Relaxed structures from a DFT study of gaseous SnMeI2; name: diiodo(methyl)tin

They can include metastable forms and fragments. An ion may have rearranged or come apart. Learned potentials proposed many of the starting structures.

The neutral form of SnMeI2 (1 C, 3 H, 2 I and 1 Sn atoms, doublet), relaxed in ωB97X-D3(BJ):
7
pbc="F F F"
Sn 0.11 0.518 1.105
C 0.607 -0.223 -0.852
H -0.28 -0.736 -1.227
H 1.441 -0.92 -0.782
H 0.86 0.616 -1.499
I -1.853 2.278 0.785
I -0.884 -1.532 2.47

The cation of SnMeI2 (1 C, 3 H, 2 I and 1 Sn atoms, charge +1, singlet), relaxed in ωB97X-D3(BJ):
7
pbc="F F F"
Sn -0.227 0.329 0.878
C 0.27 -0.374 -1.042
H -0.513 -1.067 -1.355
H 1.222 -0.9 -0.971
H 0.332 0.476 -1.72
I -0.906 2.751 1.302
I -0.179 -1.216 2.907

The anion of SnMeI2 (1 C, 3 H, 2 I and 1 Sn atoms, charge -1, singlet), relaxed in ωB97X-D3(BJ):
7
pbc="F F F"
Sn 0.389 0.627 1.282
C 0.577 -0.163 -0.759
H -0.385 -0.549 -1.1
H 1.313 -0.974 -0.773
H 0.905 0.632 -1.436
I -1.891 2.132 0.613
I -0.909 -1.704 2.173
